Relaxed point defects in CaGe2O5 (Pbam)

Each is one defect in a periodic cell, named by the atoms that it adds and removes. Nearby atoms may have rearranged, and its site needn't be the most stable one. Unless it was free, the lattice is the bulk crystal's, which may come from another functional.

O in place of one Ge atom (Ca16Ge31O81, charge +2, atomic moments summing to 1.7 μB), loosely relaxed in r2SCAN:
128
Lattice="0 0 11.4447 -7.3145 -8.2941 5.7224 7.3145 -8.2941 5.7224" pbc="T T T"
Ge -0.01 -0.016 1.409
O 0.804 -1.697 1.485
O 2.533 -3.532 2.845
Ge 0.822 -2.912 2.857
O 0.022 -4.109 4.061
O 2.857 -5.853 4.237
O 0.832 -1.716 4.248
O -4.388 -5.87 4.252
Ge -3.637 -4.129 4.311
Ge 3.645 -4.141 4.299
O 1.145 -7.86 5.674
O -6.167 -7.816 5.735
Ca 4.597 -6.925 5.675
Ca 0.98 -5.506 5.725
O -2.457 -4.61 5.721
O 2.468 -3.668 5.7
Ca -0.96 -2.758 5.736
Ca -2.702 -6.918 5.751
Ge 0.011 -8.307 7.138
Ge -3.588 -4.17 7.126
Ge 3.594 -4.127 7.113
O 0.781 -10.025 7.171
O -0.749 -6.596 7.194
O -4.462 -5.855 7.243
O 2.825 -5.855 7.197
O 0.764 -1.712 7.208
O -3.673 -8.289 7.396
O 3.667 -8.277 7.387
O 0.025 -4.153 7.39
O 2.523 -11.831 8.583
Ge 0.8 -11.23 8.578
Ge -2.862 -9.505 8.582
Ge 4.468 -9.481 8.592
O -1.126 -8.911 8.593
O 6.196 -8.882 8.609
O 1.159 -7.726 8.587
O -6.218 -7.644 8.598
Ge -4.468 -7.097 8.609
Ge 2.871 -7.068 8.577
Ge -0.737 -5.382 8.585
O -2.449 -4.798 8.585
O 2.521 -3.503 8.588
Ge 0.786 -2.923 8.592
O -0.004 -12.432 9.758
O -3.664 -8.313 9.786
O 3.667 -8.269 9.784
O 0.014 -4.144 9.786
O -2.88 -10.725 9.955
O 4.452 -10.697 9.974
O 0.802 -10.02 9.986
Ge -7.258 -8.329 10.05
Ge 0.03 -8.307 10.044
O -0.733 -6.593 9.982
O -4.4 -5.906 10.006
O 2.872 -5.846 9.954
Ge -3.595 -4.208 10.046
O 0.776 -1.703 9.966
Ca 1.029 -13.797 11.386
O -2.536 -12.908 11.448
Ca -1.036 -11.062 11.386
Ca 2.741 -9.678 11.416
O 6.159 -8.739 11.432
Ca -2.681 -6.923 11.436
Ca 0.998 -5.494 11.433
O 2.506 -3.663 11.437
Ca -0.968 -2.759 11.433
O 2.546 -11.978 11.451
Ca -4.627 -9.669 11.464
O -1.129 -8.758 11.493
O 1.168 -7.855 11.511
O -6.131 -7.845 11.466
Ca 4.585 -6.902 11.493
O -2.463 -4.602 11.464
O -0.895 -14.946 12.868
O -0.001 -12.367 12.879
O -2.883 -10.714 12.907
O 4.403 -10.715 12.944
Ge 7.308 -8.291 12.868
Ge -0.072 -8.113 12.877
O -0.842 -6.468 12.918
O 2.859 -5.85 12.92
O -4.361 -5.866 12.957
O -3.643 -8.291 13.117
O 3.62 -8.287 13.116
O 0.019 -4.106 13.104
O 0.913 -9.884 13.182
Ge -0.885 -13.476 13.821
O -2.562 -13.032 14.245
O 2.582 -12.083 14.307
O 0.761 -10.638 14.312
Ge -2.858 -9.517 14.295
Ge 4.434 -9.483 14.307
O 6.157 -8.889 14.312
O -1.137 -8.816 14.299
O -6.17 -7.669 14.313
O 1.078 -7.589 14.33
Ge -4.427 -7.096 14.328
Ge 2.841 -7.056 14.305
Ge -0.804 -5.262 14.309
O -2.51 -4.673 14.313
O -0.151 -13.662 15.451
O -3.644 -8.32 15.513
O 3.604 -8.3 15.497
O 0.734 -9.982 15.558
O -2.803 -10.746 15.663
O 4.359 -10.731 15.658
O -0.868 -6.479 15.698
O -0.87 -14.898 15.834
Ge -3.663 -12.427 15.75
Ge -0.096 -8.127 15.758
O -1.159 -8.767 17.143
O -2.497 -12.898 17.155
O 2.518 -11.993 17.157
Ca -1.026 -11.08 17.2
Ca -4.651 -9.659 17.165
Ca 2.73 -9.678 17.198
O 6.145 -8.77 17.158
Ca 1.115 -13.873 17.334
Ge -3.656 -12.429 18.572
Ge 3.68 -12.414 18.589
O -2.857 -10.712 18.637
O 4.447 -10.693 18.643
O -0.782 -14.869 18.654
O 0.001 -12.439 18.814
Ge -0.805 -13.652 20.026
O -2.528 -13.044 20.018
O -0.795 -14.861 21.411
Ge -0.007 -16.573 21.484

O in place of one Ge atom (Ca16Ge31O81, charge -2), loosely relaxed in r2SCAN:
128
Lattice="0 0 11.4447 -7.3145 -8.2941 5.7224 7.3145 -8.2941 5.7224" pbc="T T T"
O 0.82 -1.712 1.464
O 2.53 -3.532 2.858
Ge 0.81 -2.902 2.858
O 0.016 -4.126 4.053
O -4.438 -5.868 4.24
O 2.877 -5.855 4.244
O 0.807 -1.718 4.255
O -6.151 -7.844 5.709
O 1.156 -7.844 5.7
Ca -2.705 -6.903 5.75
Ca 4.671 -6.918 5.742
Ca 1 -5.518 5.719
O -2.512 -4.604 5.74
O 2.5 -3.681 5.728
Ca -0.989 -2.781 5.734
Ge 0.009 -8.317 7.127
Ge 7.311 -8.294 7.134
O 0.799 -10.024 7.184
O -0.742 -6.595 7.196
O -4.406 -5.926 7.179
O 2.852 -5.876 7.197
O 0.784 -1.724 7.204
O -3.637 -8.326 7.391
O 3.657 -8.305 7.383
O 0.033 -4.163 7.385
O 2.514 -11.843 8.582
Ge 0.791 -11.24 8.582
Ge -2.844 -9.533 8.583
Ge 4.451 -9.522 8.58
O 6.197 -9.018 8.576
O -1.116 -8.917 8.587
O -6.155 -7.731 8.585
O 1.157 -7.729 8.583
Ge -4.445 -7.098 8.583
Ge 2.871 -7.087 8.58
Ge -0.759 -5.382 8.584
O -2.453 -4.816 8.583
O 2.523 -3.542 8.58
Ge 0.804 -2.939 8.581
O -0.006 -12.44 9.777
O -3.638 -8.329 9.776
O 3.657 -8.306 9.777
O 0.03 -4.158 9.78
Ge -3.649 -12.44 10.035
O -2.847 -10.739 9.969
O 4.43 -10.725 9.97
O 0.806 -10.024 9.983
Ge 0.02 -8.317 10.042
Ge 7.301 -8.295 10.026
O -0.734 -6.595 9.974
O -4.402 -5.929 9.987
O 2.852 -5.876 9.964
O 0.789 -1.723 9.958
Ge 0 0 10.031
Ge 3.641 -12.441 10.052
O -2.512 -12.915 11.437
O 2.491 -11.975 11.445
Ca -4.639 -9.673 11.444
O -6.16 -7.846 11.45
Ca -2.697 -6.906 11.415
Ca 4.668 -6.916 11.417
Ca 0.999 -5.514 11.444
O -2.51 -4.605 11.425
O 2.503 -3.68 11.432
Ca -0.991 -2.777 11.43
Ca 0.962 -13.817 11.504
Ca -0.945 -11.112 11.537
Ca 2.716 -9.692 11.483
O -1.15 -8.756 11.459
O 6.15 -8.783 11.455
O 1.169 -7.845 11.471
Ge -3.642 -12.452 12.862
Ge 3.625 -12.442 12.905
O -2.881 -10.712 12.919
O 4.493 -10.707 12.912
Ge 7.307 -8.297 12.852
Ge -0.049 -8.182 12.868
O -0.824 -6.491 12.893
O -4.433 -5.87 12.922
O 2.872 -5.852 12.92
O -0.82 -14.95 12.959
O -0.119 -12.551 12.956
O 0.874 -9.831 13.117
O -3.676 -8.296 13.105
O 3.657 -8.278 13.114
O 0.005 -4.115 13.111
Ge -0.718 -13.539 14.302
O -2.555 -13.061 14.302
O 2.633 -11.912 14.306
O 0.461 -10.574 14.282
Ge -2.868 -9.505 14.301
Ge 4.45 -9.522 14.306
O 6.177 -8.886 14.305
O -1.208 -8.729 14.299
O -6.181 -7.688 14.302
O 1.087 -7.504 14.312
Ge -4.458 -7.077 14.304
Ge 2.862 -7.066 14.304
Ge -0.81 -5.307 14.306
O -2.529 -4.72 14.305
O 0.819 -9.853 15.537
O -3.672 -8.294 15.499
O 3.649 -8.285 15.495
O -0.839 -14.958 15.638
O -0.11 -12.566 15.649
Ge -3.641 -12.451 15.742
Ge 3.627 -12.443 15.705
O -2.878 -10.711 15.683
O 4.493 -10.708 15.698
Ge -0.06 -8.189 15.748
O -0.837 -6.499 15.715
Ca 0.967 -13.821 17.106
Ca -0.931 -11.11 17.058
Ca 2.7 -9.693 17.122
O -2.511 -12.913 17.168
O 2.492 -11.977 17.164
Ca -4.63 -9.673 17.161
O -1.166 -8.751 17.16
O 6.158 -8.78 17.152
O -0.794 -14.873 18.643
Ge -3.646 -12.439 18.57
Ge 3.642 -12.441 18.556
O -2.846 -10.738 18.639
O 4.427 -10.725 18.636
O 0.001 -12.446 18.829
Ge -0.79 -13.655 20.024
O -2.519 -13.054 20.025
O -0.79 -14.871 21.406

O in place of one Ge atom (Ca16Ge31O81, charge -4), loosely relaxed in r2SCAN:
128
Lattice="0 0 11.4447 -7.3145 -8.2941 5.7224 7.3145 -8.2941 5.7224" pbc="T T T"
O 0.999 -1.904 1.474
O 2.558 -3.632 2.917
Ge 0.843 -2.892 2.875
O -0.004 -4.109 4.086
O -4.441 -5.87 4.255
O 2.877 -5.891 4.272
Ge 3.677 -4.182 4.331
O 0.97 -1.687 4.254
O -5.994 -7.787 5.451
Ca -1.027 -2.706 5.642
O 1.155 -7.819 5.747
Ca 1.001 -5.501 5.728
O -2.521 -4.592 5.733
O 2.52 -3.698 5.748
Ca 4.815 -7.002 5.842
Ca -2.722 -6.908 5.753
O 6.026 -8.829 6.547
O 0.81 -1.737 7.14
O 0.781 -9.999 7.219
Ge -0.004 -8.282 7.155
O -0.792 -6.568 7.219
O -4.379 -5.872 7.24
O 2.878 -5.867 7.235
O -3.62 -8.284 7.434
O 3.559 -8.319 7.444
O -0.02 -4.136 7.364
Ge 0.8 -2.92 8.544
O 2.452 -11.925 8.591
Ge 0.784 -11.22 8.599
Ge -2.866 -9.513 8.613
Ge 4.472 -9.501 8.599
O -1.128 -8.902 8.607
O 1.116 -7.662 8.61
Ge -4.467 -7.09 8.635
Ge 2.859 -7.074 8.624
Ge -0.792 -5.336 8.593
O -2.49 -4.699 8.589
O 2.523 -3.536 8.571
O -6.173 -7.45 8.672
O 6.196 -9.313 8.842
O -0.039 -12.394 9.775
O -3.616 -8.306 9.823
O 3.668 -8.255 9.818
O 0.021 -4.143 9.764
Ge -7.283 -8.301 9.866
O 0.863 -1.727 9.889
O -2.846 -10.74 9.981
O 4.251 -10.724 10.004
O 0.813 -9.985 9.978
O -0.804 -6.568 9.978
O -4.318 -5.859 10.017
O 2.84 -5.843 9.986
Ge 3.583 -12.446 10.067
Ge 0.001 -8.279 10.054
Ge -3.611 -4.136 10.066
O 6.174 -8.745 11.405
O -6.143 -7.822 11.395
Ca 4.674 -6.91 11.447
O 2.5 -3.684 11.45
O -2.486 -12.909 11.451
O 2.436 -12.006 11.498
Ca -0.961 -11.076 11.46
Ca -4.627 -9.672 11.456
Ca 2.689 -9.66 11.467
O -1.143 -8.766 11.464
O 1.155 -7.792 11.457
Ca -2.669 -6.904 11.464
Ca 0.959 -5.484 11.458
O -2.457 -4.581 11.488
Ca 0.902 -13.971 11.615
Ca -0.881 -2.615 11.632
Ge -7.306 -8.296 12.762
O -0.897 -14.621 12.91
Ge -3.63 -12.454 12.875
Ge 3.639 -12.434 12.877
O -2.85 -10.719 12.933
O 4.402 -10.707 12.931
Ge 0.012 -8.276 12.879
O -4.401 -5.882 12.924
O 2.855 -5.868 12.926
Ge -3.661 -4.155 12.875
Ge 3.639 -4.142 12.878
O 0.871 -9.935 12.97
O -0.837 -6.608 12.966
O -3.63 -8.303 13.113
O 3.682 -8.262 13.113
O -0.027 -12.288 13.162
O 0.015 -4.231 13.154
O 6.209 -8.909 14.171
O -6.141 -7.689 14.176
Ge -0.812 -13.644 14.324
O 2.51 -11.87 14.341
Ge 0.812 -11.199 14.34
Ge -2.85 -9.509 14.319
Ge 4.495 -9.485 14.325
O -1.112 -8.921 14.329
O 1.123 -7.644 14.333
Ge -4.438 -7.085 14.32
Ge 2.871 -7.075 14.318
Ge -0.805 -5.344 14.339
O -2.527 -4.733 14.347
O -2.547 -12.974 14.365
O 0.016 -12.448 15.541
O -3.59 -8.265 15.494
O 3.592 -8.322 15.489
O -0.886 -14.899 15.673
O -2.874 -10.697 15.713
O 4.414 -10.725 15.693
O 0.789 -9.998 15.73
Ge -7.169 -8.256 15.694
O -0.791 -6.561 15.723
Ge -3.673 -12.413 15.773
Ge 0 -8.276 15.78
O 5.933 -8.851 16.508
Ca 0.999 -13.853 17.128
O -2.506 -12.889 17.188
O 2.495 -11.995 17.176
Ca -0.997 -11.067 17.178
Ca 2.706 -9.675 17.189
Ca -4.748 -9.608 17.249
O -1.163 -8.747 17.188
O -0.762 -14.838 18.602
O -2.856 -10.73 18.68
O 4.335 -10.743 18.685
O 0.008 -12.426 18.818
Ge -0.779 -13.647 20.005
O -2.514 -13.076 20.024
O -0.731 -14.838 21.35

O in place of one Ge atom (Ca16Ge31O81, charge -6), loosely relaxed in r2SCAN:
128
Lattice="0 0 11.4447 -7.3145 -8.2941 5.7224 7.3145 -8.2941 5.7224" pbc="T T T"
O 0.998 -1.871 1.451
O 2.526 -3.642 2.893
Ge 0.741 -2.802 2.906
O -0.897 -1.699 3.482
O 0.069 -4.143 4.135
O 1.33 -1.621 4.167
O -4.436 -5.859 4.272
O 2.895 -5.906 4.263
Ge 3.664 -4.19 4.297
O -6.102 -7.816 5.395
Ca -1.087 -2.696 5.641
O 1.112 -7.811 5.749
Ca 1.029 -5.503 5.747
O -2.547 -4.546 5.742
Ca -2.721 -6.869 5.755
O 2.546 -3.723 5.752
Ca 4.844 -7.132 5.937
O 0.942 -1.756 7.082
O 0.694 -10.007 7.207
Ge -0.026 -8.271 7.169
O -0.818 -6.552 7.222
O 2.957 -5.935 7.226
O -4.372 -5.845 7.235
O -0.042 -4.12 7.336
O 5.671 -8.562 7.438
O -3.628 -8.278 7.4
O 3.17 -8.524 7.506
Ge 4.642 -9.469 8.519
O 2.536 -3.582 8.535
Ge 0.819 -2.922 8.502
O 2.417 -11.96 8.577
Ge 0.774 -11.204 8.593
Ge -2.889 -9.515 8.587
O -1.153 -8.892 8.609
O 1.045 -7.596 8.644
O -6.157 -7.491 8.588
Ge -4.461 -7.089 8.613
Ge 2.859 -7.148 8.628
Ge -0.798 -5.323 8.599
O -2.499 -4.699 8.592
O 0.049 -4.153 9.733
O -0.059 -12.38 9.751
Ge -7.178 -8.423 9.796
O -3.56 -8.271 9.796
O 3.856 -8.191 9.799
O 0.868 -1.733 9.84
O -2.838 -10.745 9.955
O 4.137 -10.663 9.984
O 0.813 -9.961 9.974
O -0.86 -6.556 9.994
O -4.336 -5.869 10.001
O 2.793 -5.863 9.971
Ge 3.614 -4.164 10.029
Ge 3.556 -12.396 10.07
Ge -0.025 -8.257 10.06
Ge -3.608 -4.157 10.085
O 6.286 -8.731 11.332
O -6.034 -7.818 11.343
O -2.476 -12.922 11.407
Ca -0.954 -11.077 11.439
Ca 4.766 -6.9 11.433
O 2.481 -3.677 11.42
Ca 0.936 -13.961 11.523
O 2.416 -11.968 11.516
Ca -4.499 -9.686 11.47
Ca 2.745 -9.586 11.496
O -1.148 -8.762 11.483
O 1.14 -7.761 11.455
Ca -2.68 -6.905 11.475
Ca 0.892 -5.424 11.475
O -2.463 -4.627 11.493
Ca -0.972 -2.271 11.814
Ge -7.186 -8.301 12.68
O -0.803 -14.492 12.771
Ge -3.59 -12.502 12.855
Ge 3.63 -12.371 12.901
O -2.819 -10.742 12.939
Ge 0.017 -8.252 12.887
O -4.381 -5.905 12.942
O 2.789 -5.867 12.911
Ge -3.651 -4.179 12.878
Ge 3.582 -4.147 12.867
O 4.379 -10.647 13.02
O 0.91 -9.889 12.988
O -0.832 -6.577 12.982
O -3.6 -8.306 13.135
O -0.038 -12.226 13.158
O 3.846 -8.171 13.185
O -0.061 -4.147 13.171
O 6.332 -8.975 13.985
O -6.117 -7.69 14.151
Ge -0.779 -13.67 14.28
Ge 0.808 -11.182 14.342
Ge -2.847 -9.522 14.326
O -1.119 -8.911 14.329
O 1.102 -7.618 14.341
Ge -4.433 -7.09 14.344
Ge 2.874 -7.082 14.314
O -2.524 -13.01 14.363
O 2.49 -11.877 14.367
Ge -0.798 -5.3 14.364
O -2.533 -4.72 14.387
Ge 4.635 -9.413 14.53
O 0.008 -12.472 15.532
O 3.421 -8.391 15.518
O -3.583 -8.266 15.514
O -0.824 -14.97 15.58
Ge -7.268 -8.287 15.612
O -2.896 -10.718 15.7
O 0.725 -10.006 15.742
O -0.822 -6.553 15.726
O 4.407 -10.774 15.758
Ge -0.027 -8.262 15.785
O 5.787 -8.861 16.244
Ca 1.005 -13.869 17.097
O -2.536 -12.895 17.177
O 2.476 -12.043 17.187
Ca -1.028 -11.073 17.168
Ca 2.63 -9.734 17.203
Ca -4.784 -9.595 17.212
O -1.193 -8.735 17.193
O -0.687 -14.829 18.539
O 4.327 -10.797 18.67
O -2.882 -10.729 18.656
O 0.003 -12.415 18.79
Ge -0.786 -13.64 19.949
O -2.526 -13.082 19.974
O -0.752 -14.831 21.27

O in place of one Ge atom (Ca16Ge31O81, charge +1, atomic moments summing to 0.9 μB), loosely relaxed in r2SCAN:
128
Lattice="0 0 11.4447 -7.3145 -8.2941 5.7224 7.3145 -8.2941 5.7224" pbc="T T T"
Ge -0.011 -0.019 1.409
O 0.794 -1.708 1.484
O 2.535 -3.527 2.842
Ge 0.815 -2.922 2.858
O 0.012 -4.12 4.058
O -4.392 -5.874 4.247
O 2.859 -5.846 4.238
O 0.828 -1.725 4.249
Ge -3.64 -4.132 4.329
Ge 3.645 -4.142 4.298
O -6.168 -7.828 5.731
O 1.147 -7.841 5.696
Ca 4.601 -6.924 5.679
Ca 0.971 -5.506 5.725
O -2.494 -4.598 5.749
O 2.467 -3.666 5.698
Ca -0.996 -2.77 5.75
Ca -2.704 -6.909 5.759
Ge 0.007 -8.299 7.141
Ge 3.596 -4.125 7.11
O 0.781 -10.018 7.18
O -0.761 -6.589 7.203
O -4.418 -5.919 7.19
O 2.825 -5.85 7.198
O 0.763 -1.716 7.206
O -3.679 -8.325 7.398
O 3.669 -8.272 7.393
O 0.019 -4.152 7.395
O 2.524 -11.837 8.588
Ge 0.804 -11.229 8.576
Ge -2.859 -9.514 8.579
Ge 4.463 -9.484 8.597
O -1.126 -8.906 8.595
O 6.193 -8.886 8.61
O -6.217 -7.658 8.596
O 1.156 -7.718 8.589
Ge -4.465 -7.092 8.597
Ge 2.868 -7.064 8.578
Ge -0.772 -5.37 8.589
O -2.476 -4.778 8.592
O 2.523 -3.503 8.588
Ge 0.785 -2.925 8.591
O -0.003 -12.435 9.753
O -3.657 -8.319 9.779
O 3.663 -8.268 9.784
O 0.013 -4.145 9.785
O -2.875 -10.732 9.955
O 4.444 -10.696 9.98
O 0.8 -10.016 9.98
Ge -7.259 -8.336 10.049
Ge 0.027 -8.301 10.047
O -0.737 -6.586 9.98
O -4.389 -5.925 10.012
O 2.878 -5.841 9.953
Ge -3.658 -4.162 10.025
O 0.775 -1.707 9.966
Ca 1.036 -13.81 11.383
O -2.533 -12.907 11.447
O 2.506 -11.975 11.438
Ca -1.022 -11.053 11.383
Ca 2.732 -9.678 11.438
O 6.157 -8.742 11.43
Ca -2.677 -6.907 11.424
Ca 0.995 -5.497 11.436
O -2.495 -4.589 11.449
O 2.514 -3.664 11.434
Ca -0.992 -2.767 11.43
Ca -4.623 -9.668 11.458
O -1.13 -8.755 11.487
O -6.13 -7.853 11.466
O 1.17 -7.845 11.498
Ca 4.589 -6.904 11.49
O 0.003 -12.368 12.845
O -0.892 -14.945 12.875
Ge 3.634 -12.456 12.885
O -2.884 -10.713 12.904
O 4.39 -10.71 12.948
Ge 7.306 -8.296 12.867
Ge -0.051 -8.15 12.882
O -0.845 -6.495 12.917
O 2.867 -5.842 12.913
O -4.368 -5.869 12.955
O -3.639 -8.291 13.115
O 3.641 -8.268 13.121
O 0.014 -4.123 13.11
O 0.984 -9.828 13.166
Ge -0.869 -13.46 13.81
O -2.554 -13.03 14.24
O 2.512 -12.104 14.332
O 0.811 -10.613 14.314
Ge -2.848 -9.515 14.293
Ge 4.428 -9.493 14.315
O 6.159 -8.886 14.309
O -1.132 -8.834 14.304
O -6.168 -7.677 14.312
O 1.078 -7.538 14.331
Ge -4.427 -7.096 14.324
Ge 2.845 -7.051 14.303
Ge -0.81 -5.293 14.311
O -2.51 -4.675 14.318
O -0.15 -13.664 15.446
O -3.649 -8.326 15.509
O 3.609 -8.286 15.497
O 0.828 -9.921 15.592
Ge -3.653 -12.427 15.748
O -2.797 -10.747 15.661
O 4.398 -10.709 15.687
O -0.868 -6.503 15.704
O -0.865 -14.903 15.831
Ge 7.304 -8.285 15.76
Ge -0.069 -8.16 15.759
O -2.485 -12.899 17.149
O 2.49 -11.98 17.179
Ca -0.992 -11.076 17.176
Ca -4.652 -9.663 17.165
Ca 2.724 -9.671 17.188
O -1.156 -8.767 17.152
O 6.143 -8.769 17.161
Ca 1.123 -13.877 17.319
Ge -3.644 -12.428 18.569
Ge 3.676 -12.415 18.585
O -2.829 -10.728 18.635
O -0.775 -14.87 18.65
O 4.442 -10.691 18.651
O 0.005 -12.441 18.811
Ge -0.799 -13.652 20.022
O -2.524 -13.051 20.019
O -0.792 -14.863 21.408

O in place of one Ge atom (Ca16Ge31O81, charge -1, atomic moments summing to 0.8 μB), loosely relaxed in r2SCAN:
128
Lattice="0 0 11.4447 -7.3145 -8.2941 5.7224 7.3145 -8.2941 5.7224" pbc="T T T"
Ge -0.008 -0.02 1.408
O 0.819 -1.715 1.472
O 2.546 -3.528 2.86
Ge 0.821 -2.915 2.859
O 0.014 -4.118 4.055
O -4.436 -5.866 4.237
O 2.886 -5.852 4.243
O 0.819 -1.717 4.248
Ge -0.008 -0.023 4.312
O -6.16 -7.841 5.719
O 1.161 -7.844 5.694
Ca 4.644 -6.926 5.718
Ca 1 -5.515 5.716
O -2.517 -4.601 5.738
O 2.514 -3.68 5.723
Ca -0.99 -2.784 5.74
Ca -2.695 -6.903 5.753
Ge 0.014 -8.309 7.125
Ge -0.005 -0.005 7.134
O 0.79 -10.025 7.178
O -0.737 -6.591 7.191
O -4.411 -5.925 7.177
O 2.855 -5.872 7.197
O 0.789 -1.721 7.207
O -3.65 -8.329 7.389
O 3.657 -8.3 7.382
O 0.039 -4.16 7.381
O 2.512 -11.838 8.581
Ge 0.789 -11.236 8.582
Ge -2.845 -9.529 8.582
Ge 4.447 -9.515 8.582
O 6.193 -8.989 8.58
O -1.121 -8.908 8.581
O -6.188 -7.696 8.582
O 1.156 -7.727 8.58
Ge -4.453 -7.098 8.58
Ge 2.869 -7.086 8.581
Ge -0.755 -5.377 8.58
O -2.451 -4.819 8.581
O 2.531 -3.535 8.582
Ge 0.804 -2.94 8.582
O 0.001 -12.441 9.788
O -3.653 -8.331 9.772
O 3.655 -8.3 9.78
O 0.036 -4.157 9.781
Ge -3.631 -12.438 10.037
Ge 3.646 -12.433 10.05
O -2.827 -10.738 9.971
O 4.429 -10.718 9.971
O 0.789 -10.023 9.985
Ge 0.013 -8.306 10.036
O -0.738 -6.589 9.968
O -4.411 -5.926 9.984
O 2.855 -5.872 9.965
O 0.789 -1.721 9.958
Ge -0.005 -0.004 10.031
O 2.489 -11.977 11.45
Ca -4.631 -9.672 11.448
O -1.162 -8.752 11.449
O -6.16 -7.842 11.445
Ca -2.698 -6.903 11.407
Ca 4.643 -6.928 11.447
Ca 0.999 -5.514 11.444
O -2.517 -4.602 11.424
O 2.513 -3.68 11.441
Ca -0.99 -2.782 11.426
Ca 1.015 -13.833 11.464
O -2.49 -12.912 11.453
Ca -0.946 -11.085 11.534
Ca 2.707 -9.687 11.481
O 6.155 -8.784 11.456
O 1.159 -7.842 11.467
O -0.861 -14.952 12.945
Ge -3.649 -12.449 12.861
Ge 3.633 -12.441 12.911
O -2.864 -10.718 12.93
O 4.49 -10.706 12.91
Ge -0.062 -8.169 12.859
O -0.837 -6.486 12.895
O -4.436 -5.867 12.924
O 2.886 -5.853 12.92
O -0.095 -12.609 13.057
O 0.827 -9.842 13.086
O -3.671 -8.295 13.104
O 3.646 -8.288 13.114
O 0.015 -4.12 13.108
Ge -0.813 -13.687 14.314
O -2.558 -13.07 14.305
O 2.628 -11.912 14.304
O 0.448 -10.541 14.299
Ge -2.864 -9.499 14.305
Ge 4.448 -9.524 14.305
O 6.175 -8.881 14.305
O -1.205 -8.72 14.304
O -6.179 -7.686 14.305
O 1.086 -7.516 14.302
Ge -4.453 -7.082 14.303
Ge 2.86 -7.069 14.304
Ge -0.812 -5.297 14.304
O -2.532 -4.714 14.304
O 0.843 -9.839 15.505
O -3.671 -8.294 15.505
O 3.648 -8.286 15.495
O -0.103 -12.603 15.562
O -0.866 -14.963 15.666
Ge -3.649 -12.448 15.748
Ge 3.632 -12.441 15.697
O -2.866 -10.717 15.681
O 4.489 -10.705 15.7
Ge -0.057 -8.172 15.745
O -0.833 -6.488 15.712
Ca 1.01 -13.831 17.14
Ca -0.947 -11.091 17.077
Ca 2.709 -9.689 17.128
O -2.493 -12.914 17.157
O 2.489 -11.977 17.159
Ca -4.631 -9.672 17.162
O -1.157 -8.756 17.153
O 6.155 -8.781 17.155
O -0.781 -14.868 18.643
Ge -3.633 -12.439 18.573
Ge 3.645 -12.435 18.557
O -2.828 -10.739 18.638
O 4.43 -10.72 18.639
O 0.002 -12.442 18.824
Ge -0.783 -13.654 20.027
O -2.51 -13.055 20.028
O -0.779 -14.868 21.411
